Relaxed structures from a DFT study of Mg on Ga's site at the As core of the 30° Shockley partial in GaAs (F-43m)

They can include metastable forms and reference structures, such as a clean host or a free molecule. Learned potentials proposed many of the starting structures, and made any amorphous part.

The defect in the dipole's cell (As288Ga287Mg, charge -1), relaxed in r2SCAN:
576
Lattice="21.4436 -19.6645 0.9696 20.3312 19.6645 -0.8532 0 0 16.0337" pbc="T T T"
As 12.493 9.403 -0.355
Ga 28.724 10.237 -0.291
As 17.197 6.132 -0.185
As 24.152 6.125 -0.154
Ga 19.514 6.94 -0.152
Ga 26.457 6.943 -0.207
As 19.487 9.393 -0.162
As 26.427 9.393 -0.211
Ga 14.825 10.211 -0.23
Ga 21.802 10.207 -0.156
As 14.85 12.673 -0.201
Ga 24.217 3.673 -0.1
As 21.804 12.659 -0.117
Ga 17.18 13.484 -0.128
Ga 24.114 13.479 -0.145
As 24.141 15.924 -0.061
As 17.241 15.94 -0.036
Ga 19.569 16.773 -0.01
Ga 12.991 -2.923 0.237
Ga 26.857 -2.859 0.237
As 29.295 -6.935 0.407
Ga 10.739 -6.32 0.422
As 10.768 -3.924 0.406
As 31.64 -3.582 0.398
Ga 31.623 -6.065 0.5
As 8.393 -6.998 0.593
Ga 6.103 -2.88 0.707
Ga 33.997 -2.806 0.868
As 6.228 -0.474 1.019
Ga 3.993 0.394 1.027
As 41.19 -0.429 1.128
Ga 38.91 0.415 1.183
As 34.159 -0.364 1.292
As 4.26 2.856 1.255
Ga 6.643 3.638 1.389
As 6.655 6.118 1.413
Ga 34.489 3.751 1.513
As 34.528 6.192 1.538
As 9.671 -0.649 1.637
Ga 8.994 6.926 1.575
Ga 11.33 10.256 1.621
As 11.432 2.788 1.71
As 32.188 2.999 1.679
As 13.693 6.128 1.724
Ga 29.908 7.002 1.67
As 29.894 9.437 1.686
Ga 13.735 3.663 1.796
As 27.621 6.138 1.789
Ga 16.015 6.942 1.804
As 16 9.401 1.787
As 22.965 9.394 1.843
Ga 18.322 10.211 1.839
Ga 25.275 10.215 1.802
As 25.275 12.664 1.838
As 18.44 2.858 1.903
As 25.38 2.857 1.91
Ga 20.747 3.673 1.915
Ga 27.677 3.682 1.851
As 20.683 6.126 1.86
Ga 22.993 6.942 1.851
As 18.334 12.668 1.879
Ga 20.652 13.485 1.896
As 23.218 -0.421 2.046
As 30.039 -0.405 1.956
Ga 11.824 0.345 2.003
Ga 18.601 0.407 2.041
Ga 25.516 0.403 2.009
As 20.697 15.94 1.987
Ga 23.012 16.778 1.962
As 16.321 -0.419 2.058
As 18.728 -16.787 2.223
Ga 21.046 -15.963 2.199
As 21.044 -3.687 2.182
Ga 16.418 -2.872 2.182
Ga 23.355 -2.874 2.19
As 21.113 -13.506 2.269
Ga 16.502 -12.669 2.317
Ga 23.44 -12.695 2.289
As 16.505 -10.219 2.33
As 23.457 -10.234 2.304
Ga 18.815 -9.407 2.292
As 18.791 -6.954 2.265
As 25.77 -6.962 2.315
Ga 14.167 -6.163 2.317
Ga 21.103 -6.142 2.256
As 14.134 -3.714 2.252
As 28.05 -3.678 2.286
Ga 9.605 -3.003 2.341
Ga 30.37 -2.819 2.324
Ga 11.889 -9.463 2.438
Ga 25.784 -9.424 2.356
As 11.884 -7.037 2.434
Ga 28.095 -6.137 2.385
Ga 32.165 0.659 2.383
As 30.453 -10.257 2.492
As 32.791 -6.93 2.539
Ga 7.246 -6.152 2.618
As 7.261 -3.713 2.684
Ga 35.132 -6.149 2.762
As 35.185 -3.691 2.851
Ga 37.539 -2.891 2.947
As 2.799 -0.425 3.001
Ga 0.526 0.416 3.058
As 37.776 -0.438 3.169
Mg 7.746 0.248 3.16
Ga 35.496 0.369 3.263
As 7.853 2.834 3.392
As 35.614 2.857 3.469
Ga 10.174 3.622 3.64
As 10.193 6.104 3.603
Ga 33.381 6.999 3.564
Ga 31.084 3.854 3.694
As 31.051 6.269 3.68
Ga 12.506 6.952 3.702
As 12.504 9.424 3.652
Ga 28.736 10.237 3.71
As 14.939 2.857 3.838
As 28.84 2.866 3.843
As 17.194 6.129 3.824
Ga 26.463 6.954 3.799
As 19.487 9.392 3.845
As 26.433 9.404 3.795
Ga 14.831 10.228 3.779
As 14.847 12.69 3.811
As 21.915 2.854 3.932
Ga 17.252 3.674 3.886
Ga 24.216 3.673 3.908
As 24.159 6.128 3.854
Ga 19.51 6.938 3.857
Ga 21.802 10.207 3.851
As 21.805 12.66 3.889
Ga 17.177 13.491 3.887
Ga 24.116 13.481 3.854
As 24.148 15.927 3.937
Ga 15.123 0.408 4.029
Ga 22.053 0.401 4.04
Ga 28.911 0.384 3.981
As 17.229 15.946 3.986
Ga 19.556 16.777 4.008
As 12.851 -0.438 4.091
As 19.759 -0.416 4.059
As 26.626 -0.42 4.057
As 22.189 -16.788 4.198
Ga 17.578 -15.964 4.244
Ga 24.536 -15.978 4.221
As 17.574 -3.687 4.199
As 24.531 -3.693 4.22
Ga 12.953 -2.889 4.237
Ga 19.874 -2.869 4.175
As 17.643 -13.505 4.307
As 24.599 -13.514 4.295
Ga 19.957 -12.687 4.279
As 19.971 -10.229 4.296
Ga 15.35 -9.405 4.344
Ga 22.289 -9.417 4.302
As 15.326 -6.958 4.322
As 22.27 -6.96 4.272
Ga 17.629 -6.138 4.268
Ga 24.59 -6.149 4.302
Ga 26.848 -2.866 4.255
Ga 26.941 -12.712 4.374
As 13.048 -10.232 4.433
As 26.959 -10.239 4.374
As 29.299 -6.935 4.415
Ga 10.709 -6.19 4.421
As 10.684 -3.757 4.391
As 31.656 -3.582 4.403
Ga 29.291 -9.413 4.472
Ga 31.628 -6.067 4.506
As 8.398 -6.987 4.591
Ga 6.104 -2.852 4.743
Ga 34.035 -2.845 4.862
Ga 32.249 0.654 4.867
As 6.138 -0.437 5.032
Ga 3.922 0.405 5.057
As 41.141 -0.423 5.163
Ga 38.854 0.413 5.226
As 34.367 -0.431 5.289
As 4.254 2.863 5.252
Ga 6.647 3.651 5.335
As 6.655 6.125 5.428
Ga 34.51 3.756 5.491
As 34.537 6.195 5.546
As 9.366 -0.545 5.638
As 32.226 2.979 5.643
Ga 8.999 6.921 5.574
Ga 11.329 10.256 5.631
As 11.415 2.805 5.701
As 13.689 6.127 5.731
Ga 29.904 7.018 5.71
As 29.891 9.455 5.708
Ga 13.722 3.661 5.808
Ga 27.67 3.69 5.83
As 27.618 6.147 5.798
Ga 16.011 6.941 5.813
As 16 9.4 5.793
Ga 18.323 10.208 5.848
Ga 25.271 10.213 5.81
As 25.266 12.662 5.843
As 18.434 2.858 5.912
As 25.375 2.859 5.919
Ga 20.743 3.67 5.925
As 20.681 6.125 5.868
Ga 22.992 6.94 5.858
As 22.962 9.393 5.85
As 18.338 12.664 5.885
Ga 20.656 13.484 5.903
As 30.238 -0.349 5.95
Ga 11.567 0.349 6.046
Ga 18.575 0.407 6.041
Ga 25.48 0.404 6.046
As 20.704 15.938 5.991
Ga 23.019 16.776 5.962
As 16.284 -0.414 6.053
As 23.192 -0.423 6.071
As 18.715 -16.788 6.236
Ga 21.037 -15.962 6.209
As 21.039 -3.688 6.197
Ga 16.394 -2.865 6.188
Ga 23.349 -2.875 6.202
As 21.111 -13.504 6.277
Ga 16.508 -12.663 6.323
Ga 23.438 -12.691 6.294
As 16.507 -10.215 6.342
As 23.459 -10.23 6.311
Ga 18.816 -9.405 6.303
As 18.789 -6.952 6.278
As 25.78 -6.954 6.322
Ga 14.154 -6.14 6.324
Ga 21.1 -6.142 6.268
As 14.104 -3.692 6.255
As 28.075 -3.659 6.291
Ga 30.4 -2.783 6.324
Ga 11.877 -9.419 6.441
Ga 25.787 -9.418 6.361
As 11.859 -6.98 6.422
Ga 28.107 -6.124 6.391
Ga 9.516 -2.849 6.387
As 30.455 -10.26 6.502
As 32.788 -6.93 6.552
Ga 7.239 -6.172 6.615
As 7.246 -3.738 6.69
Ga 35.127 -6.147 6.783
As 35.17 -3.688 6.888
Ga 37.52 -2.878 6.97
As 2.763 -0.426 7.021
Ga 7.536 0.323 7.021
Ga 0.51 0.423 7.072
As 37.693 -0.418 7.225
Ga 35.4 0.445 7.349
As 7.803 2.791 7.368
As 35.598 2.902 7.489
Ga 10.171 3.577 7.644
As 10.168 6.071 7.614
Ga 33.375 7 7.567
Ga 31.086 3.735 7.68
As 31.071 6.187 7.676
Ga 12.491 6.93 7.709
As 12.496 9.408 7.661
Ga 28.727 10.256 7.72
As 14.931 2.856 7.845
As 28.813 2.889 7.841
As 17.192 6.129 7.833
Ga 26.458 6.951 7.81
As 26.431 9.404 7.804
Ga 14.827 10.214 7.787
As 14.851 12.676 7.817
Ga 28.997 0.443 7.914
As 21.912 2.853 7.942
Ga 17.244 3.673 7.895
Ga 24.216 3.675 7.918
As 24.153 6.129 7.864
Ga 19.51 6.939 7.866
As 19.488 9.395 7.855
Ga 21.804 10.211 7.859
As 21.81 12.667 7.898
Ga 17.181 13.485 7.892
Ga 24.122 13.492 7.862
As 24.159 15.945 7.946
As 26.699 -0.409 8.031
Ga 15.078 0.402 8.025
As 17.242 15.941 7.984
Ga 19.571 16.773 8.014
As 12.794 -0.418 8.08
As 19.724 -0.417 8.07
Ga 22.023 0.399 8.057
As 22.189 -16.783 8.203
Ga 24.535 -15.965 8.213
As 17.554 -3.683 8.206
As 24.542 -3.688 8.224
Ga 12.919 -2.864 8.244
Ga 19.858 -2.869 8.184
Ga 17.579 -15.959 8.259
As 17.644 -13.501 8.316
As 24.597 -13.504 8.302
Ga 19.958 -12.686 8.288
As 19.975 -10.229 8.304
Ga 22.293 -9.416 8.31
As 15.31 -6.952 8.329
As 22.276 -6.959 8.278
Ga 17.616 -6.135 8.277
Ga 24.596 -6.145 8.308
Ga 26.86 -2.859 8.255
Ga 26.937 -12.7 8.378
As 13.032 -10.217 8.434
As 26.958 -10.232 8.383
Ga 15.34 -9.402 8.351
As 29.296 -6.936 8.425
Ga 10.695 -6.148 8.424
As 10.646 -3.716 8.396
As 31.641 -3.583 8.417
Ga 29.291 -9.413 8.479
Ga 31.624 -6.067 8.518
As 8.392 -6.973 8.599
Ga 6.133 -2.871 8.728
Ga 33.997 -2.807 8.887
As 6.243 -0.418 8.975
Ga 3.972 0.413 9.01
As 41.168 -0.429 9.178
Ga 38.896 0.415 9.217
As 34.16 -0.366 9.313
As 4.238 2.87 9.253
Ga 6.616 3.645 9.339
As 6.652 6.121 9.422
Ga 34.49 3.749 9.529
As 34.53 6.19 9.551
Ga 8.995 6.918 9.583
Ga 11.329 10.251 9.64
As 11.414 2.795 9.717
As 32.189 2.998 9.696
As 13.686 6.125 9.741
Ga 29.91 7.011 9.684
As 29.891 9.45 9.698
As 9.409 -0.546 9.782
Ga 13.72 3.661 9.815
As 27.623 6.143 9.804
Ga 16.01 6.94 9.822
As 15.999 9.4 9.804
Ga 25.27 10.212 9.818
As 18.426 2.855 9.92
As 25.382 2.859 9.925
Ga 20.737 3.667 9.933
Ga 27.678 3.686 9.867
As 20.677 6.122 9.877
Ga 22.989 6.938 9.869
As 22.961 9.392 9.859
Ga 18.323 10.211 9.857
As 18.34 12.669 9.896
As 25.265 12.662 9.852
Ga 20.661 13.489 9.913
As 30.04 -0.406 9.972
Ga 25.519 0.405 10.023
As 20.715 15.945 10.004
Ga 23.037 16.78 9.979
As 16.233 -0.412 10.069
As 23.221 -0.421 10.056
Ga 11.595 0.348 10.095
Ga 18.537 0.402 10.053
As 18.726 -16.787 10.243
Ga 21.044 -15.96 10.217
As 21.044 -3.689 10.195
Ga 16.376 -2.863 10.198
Ga 23.354 -2.874 10.205
As 21.112 -13.504 10.287
Ga 16.503 -12.668 10.332
Ga 23.437 -12.692 10.305
As 16.506 -10.219 10.343
As 23.457 -10.232 10.321
Ga 18.816 -9.407 10.307
As 18.792 -6.955 10.278
As 25.771 -6.96 10.332
Ga 14.141 -6.132 10.332
Ga 21.104 -6.143 10.271
As 14.079 -3.683 10.261
As 28.052 -3.679 10.303
Ga 30.371 -2.819 10.341
Ga 11.867 -9.395 10.446
Ga 25.783 -9.42 10.372
As 11.836 -6.947 10.436
Ga 28.096 -6.138 10.402
Ga 9.52 -2.848 10.435
Ga 32.166 0.658 10.401
As 30.453 -10.263 10.511
As 32.791 -6.934 10.558
Ga 7.236 -6.175 10.626
As 7.251 -3.741 10.697
Ga 35.132 -6.152 10.78
As 35.185 -3.693 10.87
Ga 37.54 -2.893 10.967
As 2.847 -0.421 11.02
Ga 7.563 0.383 11.005
Ga 0.559 0.416 11.081
As 37.769 -0.44 11.2
Ga 35.493 0.368 11.287
As 7.787 2.83 11.373
As 35.616 2.856 11.486
Ga 10.165 3.583 11.643
As 10.167 6.074 11.627
Ga 33.378 7.005 11.565
Ga 31.083 3.856 11.708
As 31.05 6.271 11.693
Ga 12.491 6.928 11.721
As 12.495 9.406 11.672
Ga 28.737 10.233 11.726
As 17.188 6.123 11.842
Ga 26.463 6.954 11.815
As 26.431 9.404 11.811
Ga 14.825 10.218 11.796
As 14.846 12.683 11.828
As 14.925 2.848 11.855
As 21.915 2.852 11.945
As 28.84 2.867 11.858
Ga 17.243 3.667 11.906
Ga 24.216 3.672 11.923
As 24.158 6.126 11.869
Ga 19.507 6.936 11.874
As 19.488 9.392 11.862
Ga 21.804 10.21 11.869
As 21.814 12.666 11.906
Ga 17.178 13.487 11.904
Ga 24.129 13.489 11.876
As 19.756 -0.419 12.047
Ga 22.051 0.4 12.043
Ga 28.911 0.385 11.995
As 17.235 15.944 12.002
As 24.173 15.944 11.962
Ga 19.566 16.775 12.022
As 26.627 -0.42 12.07
Ga 15.054 0.397 12.072
As 22.194 -16.786 12.214
Ga 24.534 -15.969 12.232
As 17.567 -3.689 12.198
As 24.533 -3.694 12.234
Ga 19.868 -2.871 12.183
As 12.751 -0.439 12.153
Ga 17.579 -15.964 12.262
As 17.644 -13.505 12.323
As 24.598 -13.509 12.312
Ga 19.958 -12.687 12.297
As 19.972 -10.23 12.312
Ga 22.29 -9.418 12.319
As 15.321 -6.958 12.32
As 22.271 -6.961 12.287
Ga 17.625 -6.139 12.276
Ga 24.59 -6.149 12.319
Ga 12.928 -2.882 12.279
Ga 26.849 -2.866 12.271
Ga 26.937 -12.707 12.384
As 13.043 -10.223 12.419
As 26.959 -10.237 12.389
Ga 15.348 -9.404 12.352
As 29.299 -6.937 12.433
As 31.655 -3.583 12.421
Ga 29.292 -9.416 12.489
Ga 10.68 -6.139 12.464
Ga 31.628 -6.069 12.523
As 10.633 -3.685 12.456
As 8.388 -6.991 12.608
Ga 6.161 -2.9 12.746
Ga 34.033 -2.846 12.88
Ga 32.244 0.656 12.885
As 6.343 -0.443 12.959
Ga 4.053 0.409 13.029
As 41.161 -0.425 13.179
Ga 38.87 0.414 13.245
As 34.36 -0.431 13.31
As 4.254 2.869 13.267
Ga 6.616 3.666 13.367
As 6.653 6.132 13.434
Ga 34.508 3.757 13.503
As 34.535 6.197 13.55
Ga 8.996 6.919 13.599
Ga 11.328 10.252 13.649
As 11.387 2.78 13.736
As 32.224 2.981 13.659
Ga 29.902 7.013 13.725
As 29.889 9.448 13.724
Ga 13.718 3.641 13.827
Ga 27.669 3.688 13.845
As 13.677 6.11 13.754
As 27.616 6.143 13.814
Ga 16.005 6.931 13.831
As 15.996 9.392 13.81
Ga 25.269 10.204 13.829
As 18.441 2.856 13.925
As 25.374 2.857 13.934
Ga 20.747 3.67 13.94
As 20.682 6.123 13.883
Ga 22.992 6.937 13.873
As 22.96 9.388 13.868
Ga 18.321 10.205 13.864
As 25.259 12.65 13.868
As 18.34 12.662 13.901
Ga 20.66 13.484 13.92
As 16.328 -0.425 14.035
As 30.234 -0.349 13.968
Ga 18.607 0.405 14.036
As 20.714 15.94 14.006
Ga 23.033 16.779 13.986
As 23.192 -0.424 14.077
Ga 25.479 0.402 14.058
Ga 21.045 -15.964 14.229
As 21.039 -3.69 14.204
Ga 16.412 -2.876 14.198
Ga 23.349 -2.875 14.215
Ga 11.642 0.358 14.211
As 18.722 -16.787 14.254
As 21.112 -13.506 14.296
Ga 16.507 -12.664 14.336
Ga 23.439 -12.693 14.317
As 23.459 -10.232 14.33
Ga 18.816 -9.406 14.317
As 18.789 -6.954 14.287
As 25.779 -6.955 14.339
Ga 14.165 -6.164 14.333
Ga 21.101 -6.143 14.281
As 14.126 -3.718 14.256
As 28.073 -3.659 14.307
Ga 30.398 -2.783 14.34
As 16.506 -10.217 14.35
Ga 11.882 -9.45 14.437
Ga 25.787 -9.419 14.38
As 11.873 -7.02 14.409
Ga 28.106 -6.124 14.407
As 30.453 -10.263 14.521
As 32.788 -6.933 14.568
Ga 7.235 -6.209 14.639
Ga 9.544 -3.029 14.571
As 7.234 -3.781 14.729
Ga 35.127 -6.15 14.798
As 35.171 -3.689 14.903
Ga 37.521 -2.879 14.982
As 2.858 -0.424 15.007
Ga 0.578 0.416 15.062
Ga 7.34 0.377 15.083
As 9.555 -0.646 15.182
As 37.694 -0.418 15.235
Ga 35.4 0.449 15.364
As 7.769 2.815 15.389
As 35.597 2.907 15.503
As 10.16 6.063 15.639
Ga 33.378 6.985 15.577
Ga 10.164 3.567 15.682
Ga 31.083 3.733 15.696
As 31.07 6.183 15.693
Ga 12.486 6.924 15.731
Ga 28.992 0.442 15.931
As 14.952 2.852 15.862
As 28.81 2.887 15.858
Ga 17.26 3.679 15.91
As 26.693 -0.409 16.048
Ga 15.241 0.412 16.038
As 21.916 2.852 15.957
As 13.011 -0.463 16.089
As 19.745 -0.418 16.075
Ga 22.037 0.399 16.068
As 22.203 -16.787 16.222
As 17.572 -3.691 16.215
As 24.539 -3.688 16.24
Ga 19.871 -2.871 16.196
Ga 17.579 -15.957 16.274
Ga 24.548 -15.977 16.255
As 17.642 -13.5 16.332
As 24.602 -13.513 16.321
Ga 19.957 -12.686 16.306
As 19.973 -10.228 16.321
Ga 22.292 -9.416 16.327
As 15.323 -6.968 16.338
As 22.274 -6.958 16.295
Ga 17.625 -6.143 16.289
Ga 24.595 -6.146 16.325
Ga 26.94 -12.707 16.403
As 13.038 -10.238 16.438
As 26.958 -10.237 16.399
Ga 15.344 -9.416 16.364
Ga 29.289 -9.411 16.497
